Relaxed surfaces of Ca3N2 (C2/m)

Miller indices refer to the conventional cell with roughly a = 21.6 Å, b = 3.8 Å, c = 14.6 Å, beta = 116.5°. A slab's termination, or an adsorbate's site, needn't be the most stable one. Unless it was free, the lattice is the bulk crystal's, which may come from another functional.

A (11-1) slab (54 Ca and 36 N atoms), relaxed in r2SCAN with the first 32 atoms held:
90
Lattice="10.8117 0 0 -3.7442 13.2826 0 0 0 25.8588" pbc="T T F"
Ca 5.234 3.935 11.144
Ca 0.525 7.914 11.081
Ca -1.858 11.641 11.387
N 0.084 10.256 11.464
N 7.81 4.113 11.643
Ca 10.007 2.51 11.722
N 1.628 0.858 11.834
Ca 3.252 8.928 11.772
N 5.206 7.623 11.867
Ca 7.243 6.508 12.013
Ca 4.063 0.831 12.267
Ca 1.273 4.899 12.568
Ca 5.025 11.265 12.553
N 3.502 3.815 12.755
Ca -1.802 8.897 12.803
N 7.332 10.616 12.84
N 8.585 0.516 13.019
Ca 6.907 2.235 13.056
N 1.603 7.316 13.104
Ca 3.832 6.232 13.291
Ca -3.665 13.149 13.306
Ca 1.041 10.301 13.592
Ca 8.674 4.624 13.846
N -0.102 3.509 13.992
N 3.477 10.274 14.025
Ca 1.853 2.204 14.087
Ca 5.909 8.622 14.137
N 8.106 7.019 14.216
N 5.021 0.876 14.395
Ca 3.219 12.773 14.471
Ca -0.129 7.197 14.715
Ca 4.58 3.218 14.778
Ca 5.445 4.826 7.511
Ca -1.631 12.491 7.555
Ca 0.015 2.799 8.316
Ca 7.584 7.452 8.256
N 1.947 1.392 8.43
N 7.456 5.125 8.379
N 5.593 8.653 8.448
Ca 5.831 10.975 8.445
Ca 3.317 9.416 8.477
N 0.344 11.876 8.453
Ca 4.317 0.933 8.666
Ca 1.971 5.672 8.964
N 4.054 4.638 9.232
Ca -0.866 9.93 9.219
N -2.876 11.244 9.212
Ca 7.472 2.988 9.504
N 9.352 1.602 9.577
N 2.337 7.842 9.664
Ca 0.479 0.293 9.826
Ca 4.593 6.938 9.751
Ca 9.186 5.389 10.045
N 0.534 4.328 10.216
N 4.089 11.024 10.28
Ca 1.665 11.548 10.256
Ca 2.462 2.876 10.367
N -2.094 7.806 10.476
Ca 7.823 0.199 10.618
N 5.651 1.434 10.621
Ca 6.661 9.329 10.634
Ca 9.255 1.803 15.225
N -0.547 9.697 15.238
Ca -2.718 10.933 15.24
N 7.199 3.326 15.383
Ca 2.643 8.255 15.491
N 1.016 0.107 15.578
N 4.571 6.804 15.642
Ca -0.304 12.867 15.603
Ca 6.731 5.743 15.814
Ca 4.626 10.838 16.033
Ca 0.512 4.194 16.108
N 2.768 3.29 16.195
N 6.564 9.53 16.282
Ca 8.444 8.144 16.355
Ca 5.97 1.202 16.64
N 1.051 6.494 16.627
N 4.237 13.171 16.647
Ca 3.134 5.46 16.895
Ca 0.788 10.199 17.193
Ca 10.085 0.157 17.414
Ca 1.787 1.716 17.382
N -0.488 2.479 17.411
N 3.158 9.74 17.429
N 1.017 12.539 17.405
N 8.461 6.007 17.479
Ca 5.09 8.333 17.543
Ca 8.332 3.68 17.603
Ca -0.34 6.306 18.348
Ca 2.992 11.924 18.303

A (31-3) slab (72 Ca and 48 N atoms), relaxed in r2SCAN with the first 50 atoms held:
120
Lattice="12.0493 0 0 -1.0115 14.7553 0 0 0 26.6088" pbc="T T F"
Ca 10.131 4.574 11.122
N 1.25 10.255 11.22
N 3.729 3.281 11.414
N -0.091 3.178 11.477
Ca 11.02 8.875 11.53
N 5.468 10.658 11.556
N 9.514 10.745 11.62
Ca 1.662 1.628 11.706
N 8.182 3.24 11.654
Ca 10.154 1.375 11.847
Ca 7.65 8.704 11.827
N 9.622 6.839 12.019
Ca 4.092 8.451 11.968
Ca 6.784 1.203 12.144
N 7.279 14.089 12.054
N -0.725 14.176 12.118
N 5.846 6.9 12.196
N 2.025 6.798 12.26
N 3.493 14.579 12.453
Ca 7.673 5.505 12.552
Ca 5.236 12.958 12.638
Ca 4.025 5.393 12.714
Ca 9.348 13.061 12.75
Ca -0.116 6.503 13.228
Ca 1.46 13.683 13.167
Ca 4.109 2.016 13.38
Ca 1.522 9.592 13.442
Ca -0.032 3.126 13.895
Ca 5.683 10.214 13.859
Ca 9.795 10.317 13.971
Ca 8.37 3.015 14.057
N -0.512 8.696 14.156
N 1.968 1.722 14.349
N 10.197 1.619 14.412
Ca 9.258 7.316 14.465
N 3.707 9.1 14.491
Ca 11.95 0.069 14.641
N 6.421 1.681 14.59
N 7.753 9.186 14.555
Ca 5.889 7.145 14.762
Ca 7.381 14.571 14.782
Ca 2.331 6.892 14.903
N 7.861 5.28 14.954
N 5.517 12.53 14.989
N 4.085 5.342 15.132
N 9.563 12.617 15.053
Ca 4.012 14.4 15.079
N 0.264 5.239 15.195
N 1.732 13.02 15.388
Ca 5.912 3.946 15.487
Ca 7.582 5.408 7.553
Ca 9.277 13.437 7.818
Ca 1.274 13.71 8.043
Ca -0.277 6.051 8.082
Ca 3.567 6.19 8.137
Ca 5.197 13.538 8.099
N 5.615 5.019 8.532
Ca 0.498 10.294 8.619
N 1.632 4.854 8.668
N 9.614 4.913 8.654
N -0.789 12.342 8.654
N 7.388 12.392 8.654
N 3.207 12.89 8.848
Ca 3.206 3.02 8.859
Ca -0.048 2.733 8.999
Ca 9.158 10.363 9.004
Ca 8.573 2.668 9.145
N -0.558 8.288 9.108
Ca 5.666 9.879 9.084
N 10.231 0.954 9.187
N 1.956 1.07 9.21
N 3.906 8.24 9.397
N 7.61 8.629 9.434
N 6.399 1.122 9.492
Ca 9.427 7.168 9.602
Ca 7.283 14.555 9.814
Ca 5.871 6.954 9.874
Ca -0.921 14.551 9.852
Ca 4.273 0.228 10.177
Ca 1.698 8 10.247
Ca 5.862 3.445 10.275
Ca 3.242 11.284 10.51
Ca 7.395 11.768 10.936
Ca 1.703 4.723 11.01
Ca -0.477 11.888 11.046
Ca 2.29 3.797 15.599
Ca 3.459 11.387 15.563
Ca 7.636 11.507 15.673
Ca -0.26 11.991 16.099
Ca 10.181 5.075 16.334
Ca 2.295 0.519 16.362
Ca -0.28 8.291 16.432
Ca 10.172 1.565 16.734
Ca 3.903 8.724 16.757
Ca 7.748 8.72 16.795
Ca 6.616 1.352 17.007
N 9.644 7.398 17.117
N 0.087 0.28 17.212
N 7.421 14.646 17.175
N 2.037 7.449 17.399
N 5.812 7.566 17.422
N 4.551 0.232 17.5
Ca 7.47 5.852 17.464
Ca 9.366 13.396 17.525
Ca 4.041 5.787 17.61
Ca 5.873 12.912 17.605
Ca 0.787 5.499 17.75
N -0.225 10.385 17.761
N 2.361 3.666 17.94
N 6.429 3.607 17.955
N 3.77 10.933 17.955
N 7.643 10.883 17.955
Ca 2.484 12.981 17.99
N 10.427 3.501 18.077
Ca 0.426 2.33 18.472
Ca 4.27 2.469 18.527
Ca 9.834 9.738 18.51
Ca 1.708 9.565 18.566
Ca 5.754 9.838 18.791
Ca 8.46 3.112 19.055

A (51-3) slab (72 Ca and 48 N atoms), relaxed in r2SCAN with the first 46 atoms held:
120
Lattice="13.8003 0 0 1.9083 14.0759 0 0 0 25.7963" pbc="T T F"
N 13.363 12.323 10.916
Ca 6.685 2.626 11.063
Ca 10.908 0.571 11.21
N 5.582 5.047 11.158
N 1.697 4.116 11.313
Ca 10.171 8.591 11.26
Ca 14.394 6.537 11.408
N 9.624 10.916 11.555
Ca 8.607 5.068 11.715
Ca 5.937 7.335 11.66
Ca 8.091 13.222 11.679
N 4.899 1.367 11.932
N 12.647 8.454 11.865
N 8.31 7.352 12.097
Ca 7.515 9.913 12.116
Ca 12.112 10.721 12.217
Ca 3.493 11.721 12.244
Ca 3.934 3.559 12.274
N 2.723 13.997 12.543
N 5.952 11.824 12.614
Ca 3.273 0.023 12.913
Ca 8.454 1.024 12.94
Ca 2.833 8.186 12.883
Ca 13.052 1.832 13.041
N 12.256 4.393 13.06
N 1.867 10.378 13.225
N 7.92 3.291 13.292
Ca 11.96 6.676 13.442
Ca 0.83 4.41 13.497
Ca 14.384 12.599 13.478
N 10.942 0.829 13.603
Ca 6.173 5.208 13.749
N 5.069 7.629 13.845
Ca 10.396 3.154 13.897
Ca 9.659 11.173 13.947
N 1.184 6.698 13.999
Ca 13.881 9.119 14.094
N 9.112 13.498 14.241
Ca 5.424 9.917 14.347
Ca 5.67 1.728 14.365
Ca 8.094 7.651 14.401
N 4.387 3.949 14.619
N 12.134 11.036 14.551
N 7.798 9.934 14.783
Ca 7.002 12.495 14.803
Ca 11.6 13.303 14.904
Ca 11.301 9.891 7.483
Ca 3.694 3.067 7.567
Ca 1.819 10.934 7.712
N 15.277 13.18 7.908
Ca 13.363 1.33 8.037
N 2.84 5.099 8.125
Ca 3.804 13.318 8.063
Ca 1.398 6.98 8.217
N 10.571 11.933 8.214
N 13.652 9.89 8.279
Ca 9.088 13.922 8.314
Ca 10.701 5.961 8.47
Ca 13.054 12.224 8.458
N 2.122 1.503 8.585
N 6.133 2.445 8.588
Ca 8.637 2.586 8.849
Ca 6.295 4.724 8.906
N 10.224 8.241 8.871
Ca 1.036 4.023 9.02
Ca 8.661 10.793 9.126
N 13.147 5.831 9.214
N 8.729 4.88 9.311
N 7.406 12.871 9.414
Ca 8.064 7.471 9.474
Ca 12.591 8.152 9.531
Ca 4.136 9.074 9.452
Ca 4.501 0.946 9.604
N 3.328 11.307 9.66
N 6.447 9.169 10.008
N 12.85 1.798 10.249
Ca 5.729 11.491 10.194
Ca 3.408 5.632 10.275
Ca 15.442 13.252 10.347
N 2.359 7.812 10.379
Ca 10.859 12.545 10.393
N 8.493 0.814 10.494
Ca 12.35 4.051 10.766
Ca 14.848 9.978 10.756
Ca 1.36 1.763 10.858
Ca 1.048 0.183 14.977
Ca 3.257 6.056 15.037
N 3.46 0.313 15.277
N 13.972 2.349 15.285
Ca 2.74 2.591 15.539
Ca 7.975 3.644 15.626
Ca 2.264 10.821 15.551
N 11.646 7.077 15.698
N 15.045 12.938 15.72
Ca 12.576 4.311 15.907
N 7.483 5.933 15.877
Ca 11.889 0.976 15.986
Ca 11.853 9.284 16.229
N 10.306 3.503 16.275
Ca 5.688 7.462 16.297
Ca 14.065 6.975 16.38
Ca 9.87 5.848 16.642
N 14.393 9.43 16.571
N 4.641 10.251 16.55
Ca 9.235 13.745 16.733
N 6.72 2.008 16.813
Ca 13.447 11.894 16.908
Ca 5.198 4.105 16.994
N 11.87 13.938 17.028
Ca 7.222 10.403 17.072
Ca 4.903 12.512 17.09
N 3.767 6.653 17.217
N 7.16 12.626 17.228
N 14.276 4.916 17.433
Ca 4.677 1.021 17.539
Ca 2.99 8.768 17.556
Ca 9.245 1.916 17.68
Ca 0.844 2.756 17.707
N 3.237 2.971 17.744
Ca 2.514 5.15 18.415
